Relaxed structures: Ge/Si0.53125Ge0.46875 on Si0.53125Ge0.46875(001)

Each layer is strained to the substrate's lattice, and an alloy is one quasirandom cell.

Bulk Ge, strained in its (001) plane (Ge4), relaxed in r2SCAN+rVV10:
{"group": "I4_1/amd", "origin": 2, "cell": {"a": 3.913, "c": 5.738}, "sites": [["Ge", "4a", 0, 0.25, 0.875]]}

A superlattice of the two layers (Ge69Si27), relaxed in r2SCAN:
96
Lattice="7.8263 0 0 0 7.8263 0 0 0 33.7774" pbc="T T T"
Ge 3.909 0.025 0.709
Ge 0.006 3.938 0.694
Ge 3.909 3.889 0.708
Ge 0.006 7.802 0.695
Ge 1.954 0 2.145
Ge 5.874 0 2.135
Ge 1.954 3.913 2.145
Ge 5.874 3.913 2.135
Ge 1.949 1.957 3.58
Ge 5.878 1.957 3.573
Ge 1.96 5.87 3.58
Ge 5.867 5.87 3.573
Ge 3.915 1.957 5.008
Ge 7.825 1.957 5.02
Ge 3.915 5.87 5.017
Ge 7.825 5.87 5.011
Ge 3.914 0.002 6.452
Ge -0.001 3.915 6.452
Ge 3.914 3.911 6.451
Ge -0.001 7.824 6.452
Ge 1.956 0 7.89
Ge 5.87 0 7.889
Ge 1.956 3.913 7.89
Ge 5.87 3.913 7.889
Ge 1.954 1.957 9.328
Ge 5.871 1.957 9.326
Ge 1.955 5.869 9.328
Ge 5.871 5.869 9.326
Ge 3.914 1.957 10.761
Ge 7.824 1.957 10.769
Ge 3.914 5.869 10.76
Ge 7.824 5.869 10.769
Ge 7.823 0 12.208
Ge 3.915 3.914 12.196
Ge 7.823 3.912 12.21
Ge 3.915 7.825 12.195
Ge 1.962 0 13.633
Ge 5.862 0 13.645
Ge 1.963 3.913 13.635
Ge 5.861 3.913 13.647
Ge 1.969 1.955 15.068
Ge 5.854 1.955 15.085
Ge 1.963 5.871 15.068
Ge 5.86 5.871 15.085
Ge 0.005 1.956 16.486
Ge 3.904 1.953 16.546
Ge 0.006 5.87 16.499
Ge 3.904 5.872 16.534
Ge 0.024 0.006 17.928
Ge 0.024 3.906 17.926
Si 3.889 3.918 17.915
Si 3.889 7.82 17.929
Si 1.989 3.912 19.297
Ge 5.835 3.913 19.311
Si 1.983 7.825 19.307
Ge 5.841 7.825 19.323
Si 1.993 1.96 20.636
Si 1.947 5.864 20.636
Si 5.835 1.961 20.697
Si 5.88 5.864 20.697
Ge 0.017 1.983 22.01
Si 3.896 1.958 22.038
Si 0.017 5.843 22.002
Ge 3.896 5.869 22.047
Si 3.882 0.03 23.4
Si 0.031 3.943 23.396
Si 3.883 3.884 23.4
Ge 0.031 7.794 23.397
Si 1.986 0.001 24.776
Ge 5.839 0.001 24.778
Si 1.961 3.914 24.753
Ge 5.866 3.914 24.753
Ge 1.938 1.962 26.147
Ge 2.001 5.865 26.146
Ge 5.888 1.963 26.208
Ge 5.826 5.864 26.208
Si 0.019 1.958 27.562
Ge 3.894 1.963 27.616
Ge 0.018 5.87 27.562
Si 3.893 5.864 27.614
Ge 0.034 0.032 28.966
Ge 0.035 3.882 28.967
Si 3.881 3.943 28.977
Si 3.881 7.797 28.966
Ge 5.842 -0.001 30.349
Si 1.985 0 30.359
Si 1.982 3.914 30.363
Ge 5.844 3.914 30.353
Si 1.998 1.956 31.695
Si 5.832 1.956 31.731
Si 1.936 5.871 31.695
Si 5.893 5.871 31.731
Ge 0.009 1.956 33.051
Si 3.908 1.956 33.082
Si 0.009 5.871 33.063
Ge 3.908 5.87 33.071
